Relaxed structures from a DFT study of an adatom of Co on free-standing monolayer 2H-WS2

They can include metastable forms and reference structures, such as a clean host or a free molecule. Learned potentials proposed many of the starting structures, and made any amorphous part.

A slab (CoS72W36, charge -1), relaxed in r2SCAN+rVV10:
109
Lattice="19.0199 0 0 -9.5099 16.4717 0 0 0 19" pbc="T T F"
S 0 1.831 7.488
S 3.17 1.829 7.492
S 6.337 1.83 7.49
S 9.51 1.829 7.488
S 12.684 1.829 7.49
S 15.851 1.829 7.493
S -1.583 4.575 7.487
S 1.584 4.575 7.487
S 4.754 4.572 7.49
S 7.925 4.575 7.489
S 11.096 4.574 7.489
S 14.267 4.572 7.489
S -3.169 7.321 7.486
S 0.001 7.32 7.486
S 3.17 7.321 7.486
S 6.34 7.321 7.488
S 9.51 7.321 7.489
S 12.681 7.32 7.488
S -4.753 10.066 7.486
S -1.584 10.066 7.485
S 1.585 10.066 7.485
S 4.754 10.066 7.486
S 7.927 10.069 7.49
S 11.094 10.069 7.489
S -6.338 12.812 7.487
S -3.169 12.811 7.486
S 0.001 12.81 7.485
S 3.171 12.811 7.486
S 6.339 12.812 7.487
S 9.51 12.812 7.492
S -7.923 15.555 7.487
S -4.755 15.554 7.487
S -1.584 15.555 7.486
S 1.585 15.555 7.486
S 4.756 15.554 7.487
S 7.924 15.555 7.488
W 0.001 -0.001 9.018
W -3.168 5.493 9.049
W 3.169 5.493 9.049
W -4.753 8.236 9.049
W -1.584 8.237 9.048
W 1.585 8.237 9.048
W 4.754 8.236 9.049
W -6.336 10.981 9.049
W -3.168 10.98 9.048
W 0 10.981 9.048
W 3.169 10.98 9.048
W 6.337 10.981 9.049
W -1.584 13.724 9.048
W 1.584 13.724 9.048
W -3.168 16.468 9.049
W 0 16.469 9.049
W 3.169 16.469 9.049
W 3.173 0.002 9.053
W 15.848 0.002 9.053
W 1.588 2.746 9.053
W 4.754 2.744 9.055
W 7.925 2.744 9.051
W 11.096 2.744 9.051
W 14.267 2.744 9.055
W 17.432 2.746 9.053
W 0.001 5.492 9.051
W 6.339 5.49 9.051
W 9.51 5.49 9.051
W 12.682 5.49 9.05
W 7.925 8.237 9.051
W 11.096 8.237 9.05
W 9.51 10.983 9.055
W -4.753 13.725 9.05
W 4.754 13.725 9.051
W 7.926 13.723 9.053
W 11.095 13.723 9.053
S 3.167 1.828 10.62
S 6.34 1.827 10.613
S 9.51 1.828 10.612
S 12.68 1.827 10.613
S 15.854 1.828 10.621
S -1.586 4.578 10.613
S 1.587 4.578 10.613
S 4.753 4.576 10.613
S 7.925 4.575 10.612
S 11.096 4.575 10.612
S 14.267 4.576 10.613
S -3.168 7.322 10.611
S 0 7.322 10.611
S 3.169 7.322 10.611
S 6.339 7.321 10.612
S 9.511 7.321 10.612
S 12.682 7.321 10.612
S -4.752 10.066 10.611
S -1.584 10.066 10.611
S 1.584 10.066 10.611
S 4.753 10.066 10.612
S 7.923 10.067 10.613
S 11.098 10.067 10.613
S -6.337 12.808 10.612
S -3.168 12.81 10.611
S 0 12.81 10.611
S 3.169 12.81 10.611
S 6.338 12.808 10.613
S 9.511 12.815 10.62
S -4.751 15.556 10.613
S -1.583 15.554 10.611
S 1.584 15.554 10.612
S 4.752 15.556 10.613
S 0 1.871 10.684
S -7.888 15.535 10.684
S 7.89 15.535 10.684
Co -9.509 16.47 11.515

A slab (CoS72W36, charge -1, net moment 2 μB), relaxed in r2SCAN+rVV10:
109
Lattice="19.0199 0 0 -9.5099 16.4717 0 0 0 19" pbc="T T F"
S 0.007 1.815 7.446
S 3.167 1.83 7.44
S 6.339 1.831 7.422
S 9.513 1.83 7.422
S 12.689 1.829 7.426
S 15.864 1.821 7.449
S -1.582 4.566 7.434
S 1.585 4.571 7.429
S 4.757 4.573 7.422
S 7.928 4.574 7.419
S 11.099 4.572 7.422
S 14.27 4.567 7.426
S -3.169 7.317 7.421
S -0.001 7.318 7.424
S 3.169 7.319 7.419
S 6.342 7.319 7.42
S 9.512 7.318 7.42
S 12.681 7.317 7.423
S -4.758 10.067 7.421
S -1.588 10.067 7.42
S 1.583 10.066 7.419
S 4.755 10.066 7.419
S 7.927 10.065 7.422
S 11.092 10.065 7.423
S -6.352 12.818 7.433
S -3.178 12.815 7.426
S -0.003 12.812 7.42
S 3.171 12.812 7.424
S 6.343 12.812 7.43
S 9.508 12.812 7.441
S -4.767 15.563 7.433
S -1.588 15.557 7.421
S 1.587 15.556 7.421
S 4.764 15.557 7.434
S 7.941 15.557 7.445
S -7.948 15.569 7.458
W 3.165 0.012 9.002
W 6.342 0.004 8.985
W 12.677 0.001 8.987
W 18.999 0.011 9.012
W -1.567 2.741 9.009
W 1.585 2.75 9.004
W 7.924 2.745 8.982
W 11.102 2.743 8.984
W 14.263 2.746 8.995
W 4.766 2.752 8.99
W 0.002 5.489 8.991
W 3.176 5.493 8.984
W 6.342 5.487 8.981
W 9.512 5.488 8.982
W 12.684 5.484 8.985
W 15.847 5.491 8.987
W -4.751 8.237 8.982
W -1.588 8.237 8.983
W 1.587 8.237 8.981
W 4.752 8.237 8.98
W 7.928 8.235 8.982
W 11.094 8.235 8.983
W -3.173 10.979 8.983
W -0.002 10.981 8.981
W 3.169 10.977 8.981
W 6.34 10.973 8.984
W 9.509 10.967 8.991
W 12.677 10.976 8.986
W -4.764 13.731 8.991
W -1.586 13.729 8.982
W 1.581 13.727 8.982
W 4.756 13.724 8.99
W 7.92 13.724 9.005
W 11.082 13.724 9.002
W 0 16.467 8.982
W 6.351 16.456 9.009
S 6.347 1.833 10.549
S 9.512 1.83 10.543
S 4.761 4.58 10.548
S 7.928 4.575 10.543
S 11.096 4.574 10.545
S -3.17 7.323 10.546
S 0 7.326 10.545
S 3.171 7.324 10.543
S 6.341 7.319 10.541
S 9.511 7.317 10.543
S 12.68 7.318 10.543
S -4.755 10.064 10.545
S -1.586 10.068 10.544
S 1.583 10.066 10.543
S 4.752 10.062 10.543
S 7.923 10.057 10.549
S 11.095 10.058 10.55
S -3.172 12.811 10.545
S -0.003 12.81 10.543
S 3.165 12.807 10.545
S -1.584 15.556 10.545
S 1.582 15.554 10.545
S 3.177 1.84 10.565
S 12.679 1.829 10.552
S 15.856 1.825 10.568
S 0.017 1.904 10.649
S -1.589 4.588 10.555
S 1.595 4.592 10.555
S 14.265 4.575 10.552
S -6.34 12.8 10.552
S 6.329 12.793 10.555
S 9.505 12.8 10.565
S -7.881 15.531 10.632
S 7.868 15.504 10.65
S -4.746 15.561 10.552
S 4.741 15.552 10.555
Co 18.961 0.033 11.581

A slab (CoS72W36, charge -1), relaxed in HSE06:
109
Lattice="18.9535 0 0 -9.4768 16.4142 0 0 0 19" pbc="T T F"
S 0.001 1.822 7.496
S 3.159 1.823 7.498
S 6.316 1.824 7.495
S 9.478 1.824 7.493
S 12.64 1.824 7.495
S 15.796 1.824 7.499
S -1.578 4.559 7.493
S 1.578 4.558 7.493
S 4.737 4.556 7.495
S 7.897 4.559 7.494
S 11.057 4.559 7.494
S 14.217 4.557 7.495
S -3.158 7.296 7.491
S 0 7.294 7.491
S 3.158 7.295 7.491
S 6.317 7.295 7.493
S 9.477 7.296 7.494
S 12.636 7.296 7.493
S -4.738 10.031 7.491
S -1.579 10.031 7.49
S 1.579 10.031 7.49
S 4.737 10.031 7.491
S 7.898 10.033 7.494
S 11.054 10.034 7.494
S -6.318 12.768 7.492
S -3.159 12.767 7.491
S 0 12.766 7.49
S 3.159 12.767 7.491
S 6.317 12.768 7.493
S 9.476 12.767 7.498
S -7.898 15.503 7.496
S -4.739 15.501 7.492
S -1.578 15.502 7.491
S 1.58 15.502 7.491
S 4.741 15.501 7.493
S 7.899 15.503 7.496
W 0.001 -0.001 9.031
W 9.478 -0.002 9.05
W -3.158 5.474 9.05
W 3.158 5.473 9.049
W -4.737 8.208 9.049
W -1.579 8.209 9.049
W 1.579 8.208 9.048
W 4.737 8.207 9.049
W -6.316 10.943 9.049
W -3.158 10.943 9.048
W 0 10.943 9.048
W 3.157 10.943 9.049
W 6.315 10.942 9.049
W -1.578 13.677 9.049
W 1.579 13.677 9.049
W -3.157 16.412 9.049
W 3.158 16.412 9.05
W 3.162 0.004 9.053
W 15.793 0.004 9.054
W 1.585 2.735 9.054
W 4.738 2.735 9.056
W 7.898 2.735 9.051
W 11.057 2.735 9.051
W 14.217 2.735 9.056
W 17.37 2.736 9.054
W 0 5.473 9.051
W 6.317 5.471 9.051
W 9.477 5.471 9.051
W 12.637 5.472 9.051
W 7.896 8.208 9.051
W 11.057 8.208 9.051
W 9.476 10.944 9.055
W -4.737 13.678 9.051
W 4.737 13.678 9.051
W 7.899 13.674 9.053
W 11.054 13.674 9.053
S 3.157 1.821 10.617
S 6.319 1.821 10.609
S 9.477 1.822 10.608
S 12.636 1.822 10.609
S 15.799 1.822 10.617
S -1.581 4.562 10.608
S 1.581 4.561 10.608
S 4.737 4.561 10.609
S 7.897 4.559 10.608
S 11.057 4.559 10.608
S 14.217 4.561 10.609
S -3.158 7.297 10.607
S 0 7.297 10.607
S 3.157 7.296 10.607
S 6.316 7.296 10.607
S 9.476 7.296 10.608
S 12.637 7.297 10.607
S -4.737 10.032 10.607
S -1.579 10.032 10.607
S 1.578 10.031 10.607
S 4.736 10.031 10.607
S 7.894 10.031 10.609
S 11.058 10.032 10.609
S -6.317 12.765 10.608
S -3.158 12.766 10.607
S 0 12.766 10.607
S 3.158 12.766 10.607
S 6.317 12.764 10.608
S 9.477 12.77 10.616
S -4.735 15.502 10.608
S -1.578 15.5 10.607
S 1.579 15.5 10.608
S 4.737 15.502 10.608
S 0.001 1.867 10.68
S -7.859 15.48 10.68
S 7.861 15.48 10.681
Co 0.001 -0.001 11.51

A slab (CoS72W36, charge -1, net moment 2 μB), relaxed in HSE06:
109
Lattice="18.9535 0 0 -9.4768 16.4142 0 0 0 19" pbc="T T F"
S 3.16 1.825 7.437
S 6.318 1.825 7.426
S 9.48 1.825 7.423
S 12.644 1.823 7.429
S 15.805 1.818 7.446
S -1.577 4.553 7.435
S 1.581 4.558 7.43
S 4.74 4.559 7.425
S 7.9 4.558 7.421
S 11.061 4.556 7.423
S 14.22 4.552 7.429
S -3.157 7.293 7.422
S 0 7.293 7.423
S 3.159 7.295 7.419
S 6.321 7.293 7.42
S 9.479 7.294 7.421
S 12.637 7.291 7.423
S -4.74 10.032 7.422
S -1.582 10.032 7.42
S 1.579 10.031 7.419
S 4.738 10.031 7.419
S 7.899 10.029 7.424
S 11.056 10.03 7.426
S -6.327 12.771 7.434
S -3.165 12.77 7.426
S -0.002 12.769 7.42
S 3.16 12.768 7.423
S 6.32 12.766 7.43
S 9.476 12.764 7.437
S -4.747 15.508 7.434
S -1.582 15.503 7.422
S 1.582 15.502 7.422
S 4.746 15.503 7.435
S 0.007 1.816 7.459
S -7.914 15.512 7.467
S 7.908 15.5 7.459
W 3.165 0.02 8.997
W 6.321 0.002 8.981
W 9.477 -0.001 8.977
W 12.633 -0.001 8.982
W 18.934 0.012 9.01
W -1.576 2.738 9.005
W 1.594 2.747 8.999
W 4.744 2.74 8.987
W 7.9 2.736 8.978
W 11.06 2.734 8.98
W 14.218 2.734 8.993
W -3.159 5.474 8.982
W 0.003 5.474 8.986
W 3.163 5.476 8.979
W 6.321 5.471 8.976
W 9.479 5.47 8.976
W 12.639 5.469 8.98
W -4.737 8.207 8.977
W -1.58 8.209 8.976
W 1.58 8.208 8.975
W 4.739 8.207 8.974
W 7.899 8.204 8.976
W 11.057 8.204 8.978
W -3.16 10.943 8.977
W -0.001 10.944 8.974
W 3.158 10.941 8.975
W 6.316 10.937 8.979
W 9.476 10.935 8.987
W 12.636 10.939 8.981
W -4.743 13.681 8.986
W -1.58 13.679 8.977
W 1.578 13.678 8.976
W 4.738 13.675 8.986
W 7.896 13.66 8.998
W 11.042 13.663 8.996
W 6.318 16.411 9.004
S 6.327 1.825 10.537
S 9.479 1.824 10.532
S 12.632 1.821 10.54
S -1.584 4.575 10.543
S 1.59 4.578 10.544
S 4.744 4.568 10.536
S 7.9 4.559 10.532
S 11.058 4.558 10.533
S 14.216 4.564 10.54
S -3.158 7.3 10.534
S 0.001 7.303 10.534
S 3.16 7.3 10.531
S 6.319 7.294 10.53
S 9.478 7.293 10.532
S 12.637 7.293 10.532
S -4.736 10.029 10.533
S -1.58 10.032 10.531
S 1.579 10.031 10.53
S 4.735 10.027 10.531
S 7.893 10.021 10.536
S 11.06 10.022 10.537
S 6.308 12.748 10.543
S -6.316 12.755 10.541
S -3.157 12.766 10.534
S -0.001 12.766 10.531
S 3.153 12.762 10.534
S -4.728 15.507 10.541
S -1.577 15.501 10.533
S 1.576 15.499 10.534
S 4.723 15.498 10.543
S 3.17 1.835 10.554
S 15.797 1.823 10.557
S 0.015 1.915 10.618
S 9.473 12.75 10.554
S 7.828 15.444 10.616
S -7.851 15.475 10.591
Co 18.873 0.051 11.581

A slab (CoS72W36, charge -2, net moment 1 μB), relaxed in r2SCAN+rVV10:
109
Lattice="19.0199 0 0 -9.5099 16.4717 0 0 0 19" pbc="T T F"
S 0 1.83 7.485
S 3.167 1.828 7.497
S 6.336 1.829 7.491
S 9.51 1.83 7.492
S 12.684 1.829 7.492
S 15.853 1.827 7.498
S -1.584 4.574 7.49
S 1.584 4.574 7.489
S 4.753 4.572 7.491
S 7.924 4.574 7.492
S 11.097 4.574 7.492
S 14.267 4.571 7.492
S -3.169 7.319 7.489
S 0 7.32 7.49
S 3.169 7.32 7.489
S 6.341 7.32 7.492
S 9.51 7.322 7.492
S 12.679 7.319 7.492
S -4.755 10.066 7.488
S -1.585 10.065 7.488
S 1.585 10.065 7.489
S 4.755 10.067 7.489
S 7.927 10.069 7.491
S 11.093 10.069 7.491
S -6.34 12.812 7.489
S -3.17 12.81 7.489
S 0 12.811 7.488
S 3.17 12.811 7.49
S 6.34 12.812 7.489
S 9.51 12.815 7.497
S -7.925 15.556 7.485
S -4.756 15.555 7.488
S -1.586 15.555 7.488
S 1.586 15.555 7.489
S 4.756 15.555 7.49
S 7.924 15.556 7.485
W 0 -0.001 9.015
W 6.341 -0.001 9.048
W 12.679 -0.001 9.05
W -3.17 5.491 9.05
W 3.17 5.491 9.049
W -4.751 8.237 9.049
W -1.586 8.236 9.049
W 1.586 8.236 9.049
W 4.752 8.237 9.049
W -6.339 10.98 9.048
W -3.169 10.979 9.048
W 0 10.98 9.048
W 3.17 10.979 9.049
W 6.339 10.98 9.049
W -4.756 13.726 9.05
W -1.584 13.726 9.048
W 1.584 13.726 9.049
W 0 16.467 9.049
W -1.581 2.745 9.055
W 1.581 2.745 9.054
W 4.756 2.745 9.055
W 7.921 2.743 9.05
W 11.099 2.743 9.051
W 14.264 2.745 9.056
W 0 5.489 9.051
W 6.337 5.487 9.051
W 9.51 5.49 9.051
W 12.683 5.487 9.051
W 7.926 8.239 9.051
W 11.094 8.239 9.05
W 9.51 10.98 9.055
W -7.923 13.729 9.053
W 4.756 13.726 9.051
W 7.923 13.729 9.054
W -6.342 16.467 9.053
W 6.342 16.467 9.055
S 3.164 1.826 10.616
S 6.339 1.827 10.611
S 9.51 1.829 10.608
S 12.68 1.827 10.612
S 15.857 1.825 10.617
S -1.587 4.577 10.611
S 1.587 4.577 10.611
S 4.753 4.575 10.612
S 7.924 4.574 10.609
S 11.096 4.574 10.61
S 14.267 4.575 10.612
S -3.168 7.321 10.609
S 0 7.322 10.609
S 3.169 7.321 10.609
S 6.34 7.32 10.608
S 9.51 7.322 10.609
S 12.68 7.32 10.608
S -4.753 10.066 10.609
S -1.585 10.065 10.608
S 1.585 10.065 10.609
S 4.754 10.066 10.609
S 7.924 10.067 10.612
S 11.097 10.067 10.611
S -6.339 12.808 10.61
S -3.169 12.81 10.608
S 0 12.811 10.608
S 3.168 12.81 10.609
S 6.339 12.808 10.611
S 9.51 12.818 10.616
S -4.752 15.557 10.61
S -1.585 15.554 10.609
S 1.585 15.554 10.609
S 4.752 15.557 10.611
S 0 1.869 10.684
S -7.89 15.536 10.683
S 7.891 15.536 10.684
Co 0.001 -0.001 11.515

A slab (CoS72W36, charge -2, net moment 1 μB), relaxed in r2SCAN+rVV10:
109
Lattice="19.0199 0 0 -9.5099 16.4717 0 0 0 19" pbc="T T F"
S 0.001 1.811 7.715
S 3.161 1.823 7.693
S 6.334 1.826 7.662
S 9.512 1.827 7.654
S 12.686 1.827 7.662
S 15.86 1.822 7.695
S -1.579 4.564 7.679
S 1.58 4.564 7.68
S 4.751 4.575 7.662
S 7.924 4.577 7.654
S 11.098 4.576 7.654
S 14.273 4.574 7.665
S -3.169 7.32 7.668
S 0.001 7.317 7.67
S 3.168 7.322 7.668
S 6.338 7.326 7.664
S 9.511 7.327 7.663
S 12.684 7.327 7.665
S -4.761 10.075 7.679
S -1.587 10.067 7.67
S 1.587 10.066 7.669
S 4.764 10.074 7.68
S 7.928 10.08 7.696
S 11.094 10.078 7.695
S -6.355 12.82 7.715
S -3.182 12.812 7.68
S 0 12.807 7.668
S 3.182 12.813 7.68
S 6.354 12.819 7.713
S -4.765 15.551 7.693
S -1.587 15.552 7.662
S 1.589 15.551 7.664
S 4.769 15.551 7.695
S 9.511 12.832 7.784
S -7.94 15.547 7.778
S 7.943 15.546 7.784
W 6.349 -0.001 9.229
W 9.51 -0.001 9.217
W 12.674 0 9.23
W 7.927 2.746 9.213
W 11.094 2.747 9.214
W 14.26 2.749 9.231
W 4.76 2.753 9.229
W -3.165 5.491 9.23
W -0.001 5.492 9.236
W 3.171 5.491 9.229
W 6.34 5.49 9.217
W 9.512 5.488 9.214
W 12.681 5.49 9.218
W -4.751 8.239 9.23
W -1.584 8.235 9.229
W 1.584 8.237 9.229
W 4.753 8.234 9.229
W 7.923 8.23 9.23
W 11.097 8.228 9.231
W -3.168 10.978 9.236
W 0.002 10.978 9.228
W 3.167 10.978 9.236
W -1.583 13.726 9.229
W 1.583 13.724 9.229
W 0.006 0 9.335
W 3.184 0.008 9.27
W 15.838 0.009 9.272
W 1.586 2.749 9.256
W -1.585 2.751 9.257
W -6.334 10.977 9.257
W 6.337 10.98 9.257
W 9.512 10.965 9.272
W -7.92 13.731 9.335
W -4.751 13.725 9.256
W 4.753 13.723 9.257
W 7.915 13.72 9.337
S 6.35 1.835 10.782
S 9.511 1.832 10.773
S 12.669 1.836 10.783
S 0.002 1.857 10.842
S 3.193 1.859 10.81
S 15.828 1.859 10.812
S -1.587 4.589 10.802
S 1.588 4.588 10.799
S 4.763 4.582 10.784
S 7.928 4.575 10.773
S 11.093 4.574 10.774
S 14.261 4.582 10.784
S -3.169 7.32 10.789
S 0.001 7.324 10.791
S 3.169 7.321 10.788
S 6.337 7.311 10.784
S 9.511 7.307 10.783
S 12.685 7.313 10.784
S 7.912 10.034 10.811
S 11.11 10.032 10.812
S -4.743 10.056 10.802
S -1.581 10.064 10.791
S 1.581 10.063 10.792
S 4.745 10.055 10.8
S -6.315 12.798 10.842
S -3.157 12.806 10.799
S 0 12.808 10.788
S 3.156 12.807 10.799
S 6.312 12.794 10.847
S -4.718 15.561 10.81
S -1.575 15.558 10.784
S 1.575 15.557 10.784
S 4.721 15.56 10.811
S 9.509 12.66 10.988
S -7.793 15.632 10.987
S 7.794 15.63 10.988
Co 9.51 14.641 11.346

A slab (CoS72W36, net moment 1 μB), relaxed in HSE06:
109
Lattice="18.9535 0 0 -9.4768 16.4142 0 0 0 19" pbc="T T F"
S 3.15 1.817 7.438
S 6.308 1.822 7.421
S 9.473 1.823 7.413
S 12.635 1.825 7.417
S 15.791 1.826 7.429
S -1.581 4.557 7.423
S 1.576 4.551 7.428
S 4.733 4.551 7.421
S 7.892 4.557 7.414
S 11.053 4.559 7.412
S 14.213 4.559 7.416
S -3.159 7.295 7.412
S 0 7.291 7.415
S 3.158 7.293 7.414
S 6.316 7.292 7.414
S 9.474 7.294 7.413
S 12.634 7.295 7.411
S -4.738 10.031 7.412
S -1.578 10.031 7.411
S 1.582 10.031 7.412
S 4.74 10.032 7.414
S 7.899 10.031 7.418
S 11.054 10.031 7.417
S -6.32 12.767 7.424
S -3.161 12.768 7.416
S 0.002 12.767 7.412
S 3.166 12.771 7.417
S 6.328 12.772 7.426
S 9.478 12.765 7.431
S -4.746 15.501 7.428
S -1.581 15.502 7.414
S 1.581 15.503 7.413
S 4.747 15.508 7.425
S -0.008 1.814 7.456
S -7.908 15.501 7.456
S 7.915 15.514 7.463
W 0.02 0.01 9.011
W 9.476 -0.001 8.971
W 12.632 0.001 8.975
W 15.786 0.022 8.992
W 1.58 2.736 9
W 4.735 2.733 8.988
W 7.894 2.734 8.974
W 11.052 2.736 8.972
W 14.208 2.74 8.982
W 17.354 2.745 8.993
W -3.163 5.476 8.974
W -0.003 5.473 8.981
W 3.158 5.474 8.977
W 6.315 5.469 8.974
W 9.474 5.47 8.971
W 12.632 5.472 8.971
W -4.739 8.207 8.969
W -1.58 8.208 8.97
W 1.58 8.208 8.971
W 4.738 8.207 8.971
W 7.896 8.204 8.972
W 11.055 8.204 8.971
W -6.315 10.937 8.975
W -3.157 10.941 8.97
W 0.002 10.943 8.969
W 3.16 10.943 8.971
W 6.317 10.94 8.976
W 9.478 10.936 8.983
W -4.736 13.674 8.982
W -1.577 13.677 8.971
W 1.581 13.679 8.971
W 4.743 13.681 8.981
W 7.912 13.663 8.993
W 11.059 13.659 8.997
W -6.314 16.411 9.003
W -3.156 16.412 8.977
S 6.321 1.821 10.537
S 9.474 1.823 10.53
S 12.625 1.825 10.534
S -1.59 4.577 10.541
S 1.583 4.575 10.541
S 4.738 4.563 10.537
S 7.896 4.559 10.531
S 11.052 4.56 10.529
S 14.208 4.568 10.534
S -3.161 7.301 10.529
S -0.001 7.302 10.531
S 3.159 7.3 10.531
S 6.316 7.294 10.53
S 9.475 7.292 10.529
S 12.635 7.295 10.528
S -4.734 10.026 10.529
S -1.577 10.031 10.528
S 1.58 10.032 10.528
S 4.736 10.028 10.531
S 7.894 10.022 10.535
S 11.06 10.021 10.535
S -6.305 12.747 10.544
S -3.152 12.761 10.532
S 0.002 12.765 10.528
S 3.158 12.766 10.531
S 6.315 12.755 10.539
S -4.72 15.496 10.543
S -1.574 15.499 10.531
S 1.576 15.501 10.531
S 4.726 15.506 10.539
S 3.161 1.824 10.557
S 15.779 1.837 10.553
S -0.016 1.912 10.615
S 9.48 12.749 10.554
S -7.818 15.442 10.625
S 7.846 15.476 10.591
Co 0.086 0.029 11.589

A slab (CoS72W36, charge -1, net moment 4 μB), relaxed in HSE06:
109
Lattice="18.9535 0 0 -9.4768 16.4142 0 0 0 19" pbc="T T F"
S 3.158 1.823 7.247
S 6.318 1.825 7.235
S 9.478 1.825 7.231
S 12.637 1.825 7.235
S 15.797 1.823 7.248
S -1.58 4.549 7.245
S 1.581 4.548 7.246
S 4.739 4.558 7.235
S 7.897 4.559 7.23
S 11.057 4.559 7.23
S 14.215 4.559 7.235
S -3.158 7.293 7.232
S 0 7.29 7.236
S 3.158 7.292 7.232
S 6.319 7.294 7.231
S 9.477 7.296 7.23
S 12.635 7.295 7.23
S -4.74 10.033 7.232
S -1.581 10.031 7.232
S 1.581 10.03 7.232
S 4.74 10.033 7.232
S 7.898 10.031 7.235
S 11.055 10.031 7.235
S -6.327 12.771 7.245
S -3.163 12.77 7.236
S 0.001 12.769 7.232
S 3.164 12.769 7.236
S 6.328 12.771 7.246
S 9.477 12.768 7.247
S -4.747 15.509 7.246
S -1.581 15.503 7.232
S 1.583 15.503 7.233
S 4.748 15.509 7.246
S 0.001 1.809 7.267
S -7.91 15.51 7.267
S 7.911 15.51 7.267
W 0.001 0 8.833
W 3.161 0.012 8.81
W 6.322 0.003 8.792
W 9.478 0 8.786
W 12.633 0.003 8.792
W 15.795 0.011 8.81
W 1.591 2.731 8.81
W 4.745 2.739 8.795
W 7.899 2.737 8.787
W 11.056 2.737 8.787
W 14.21 2.739 8.795
W 17.364 2.731 8.809
W 0 5.469 8.797
W 3.163 5.473 8.792
W 6.32 5.471 8.787
W 9.477 5.471 8.785
W 12.634 5.472 8.787
W 15.791 5.473 8.791
W -4.738 8.208 8.786
W -1.58 8.207 8.787
W 1.58 8.207 8.788
W 4.738 8.207 8.786
W 7.898 8.205 8.787
W 11.056 8.205 8.787
W -3.159 10.943 8.787
W 0 10.943 8.786
W 3.16 10.943 8.788
W 6.318 10.938 8.792
W 9.477 10.935 8.795
W 12.635 10.939 8.791
W -4.741 13.68 8.797
W -1.579 13.679 8.788
W 1.58 13.679 8.788
W 4.741 13.68 8.797
W 7.907 13.672 8.81
W 11.047 13.672 8.809
S 6.327 1.827 10.347
S 9.478 1.825 10.342
S 12.629 1.827 10.347
S 4.745 4.565 10.347
S 7.899 4.56 10.342
S 11.055 4.561 10.341
S 14.209 4.565 10.347
S -3.159 7.298 10.343
S 0 7.299 10.345
S 3.159 7.298 10.344
S 6.319 7.294 10.342
S 9.477 7.293 10.341
S 12.635 7.295 10.342
S -4.736 10.029 10.343
S -1.579 10.031 10.342
S 1.58 10.031 10.342
S 4.736 10.029 10.344
S 7.896 10.022 10.347
S 11.058 10.022 10.347
S -3.155 12.765 10.345
S 0 12.767 10.342
S 3.156 12.765 10.345
S -1.576 15.502 10.344
S 1.578 15.502 10.344
S 3.174 1.832 10.369
S 15.781 1.832 10.368
S 0 1.866 10.399
S -1.587 4.57 10.353
S 1.587 4.569 10.353
S 9.477 12.75 10.368
S -6.313 12.755 10.353
S 6.313 12.755 10.353
S -7.86 15.481 10.399
S -4.726 15.504 10.353
S 4.727 15.504 10.353
S 7.862 15.481 10.399
Co 0.001 0 11.77

A slab (CoS72W36, charge +1, net moment 2 μB), relaxed in rev-vdW-DF2:
109
Lattice="19.0394 0 0 -9.5197 16.4886 0 0 0 19" pbc="T T F"
S 7.934 4.58 7.35
S 11.106 4.58 7.35
S 0 1.821 7.402
S 3.175 1.833 7.371
S 6.345 1.834 7.358
S 9.52 1.833 7.351
S 12.695 1.834 7.358
S 15.865 1.833 7.371
S -1.587 4.571 7.372
S 1.588 4.571 7.372
S 4.761 4.578 7.358
S 14.279 4.578 7.358
S -3.173 7.326 7.354
S 0 7.32 7.36
S 3.174 7.326 7.354
S 6.348 7.328 7.351
S 9.52 7.328 7.35
S 12.693 7.328 7.351
S -4.761 10.077 7.354
S -1.587 10.076 7.354
S 1.588 10.076 7.354
S 4.762 10.077 7.354
S 7.936 10.077 7.358
S 11.104 10.077 7.358
S -6.355 12.828 7.372
S -3.18 12.828 7.36
S 0 12.825 7.354
S 3.18 12.828 7.36
S 6.355 12.828 7.372
S 9.52 12.823 7.371
S -7.942 15.578 7.402
S -4.767 15.578 7.371
S -1.588 15.573 7.354
S 1.589 15.573 7.354
S 4.768 15.578 7.372
S 7.943 15.578 7.402
W 6.352 0.003 8.935
W 9.52 0.002 8.928
W 12.688 0.003 8.936
W 4.767 2.752 8.943
W 7.936 2.751 8.929
W 11.104 2.751 8.929
W 14.273 2.752 8.943
W 0 5.493 8.944
W 3.179 5.499 8.936
W 6.35 5.497 8.929
W 9.52 5.496 8.926
W 12.69 5.497 8.929
W 15.861 5.499 8.936
W -4.761 8.243 8.928
W -1.587 8.243 8.931
W 1.588 8.243 8.931
W 4.762 8.243 8.928
W 7.935 8.241 8.929
W 11.106 8.241 8.929
W -3.174 10.992 8.93
W 0 10.992 8.928
W 3.175 10.992 8.931
W 6.347 10.986 8.936
W 9.52 10.985 8.943
W 12.693 10.986 8.936
W -4.762 13.742 8.944
W -1.586 13.741 8.93
W 1.587 13.741 8.93
W 4.763 13.742 8.944
W 0 0 8.965
W 3.183 0.02 8.96
W 15.857 0.02 8.96
W 1.609 2.746 8.96
W 17.431 2.746 8.961
W 7.946 13.722 8.961
W 11.094 13.722 8.96
S 3.195 1.844 10.536
S 6.359 1.835 10.512
S 9.52 1.833 10.504
S 12.681 1.835 10.512
S 15.845 1.844 10.537
S -1.598 4.597 10.52
S 1.599 4.597 10.52
S 4.77 4.589 10.512
S 7.937 4.582 10.504
S 11.103 4.582 10.504
S 14.271 4.589 10.512
S -3.176 7.333 10.507
S 0 7.333 10.509
S 3.177 7.333 10.507
S 6.348 7.327 10.505
S 9.52 7.324 10.504
S 12.692 7.327 10.505
S -4.756 10.071 10.507
S -1.586 10.077 10.505
S 1.586 10.077 10.505
S 4.757 10.071 10.507
S 7.93 10.064 10.512
S 11.11 10.064 10.512
S -6.338 12.805 10.52
S -3.168 12.822 10.509
S 0 12.824 10.505
S 3.169 12.822 10.509
S 6.338 12.805 10.52
S 9.52 12.799 10.537
S -4.739 15.574 10.519
S -1.58 15.572 10.507
S 1.581 15.572 10.507
S 4.739 15.574 10.52
S 0 1.908 10.57
S -7.866 15.534 10.57
S 7.867 15.534 10.569
Co 0.003 -0.002 11.65
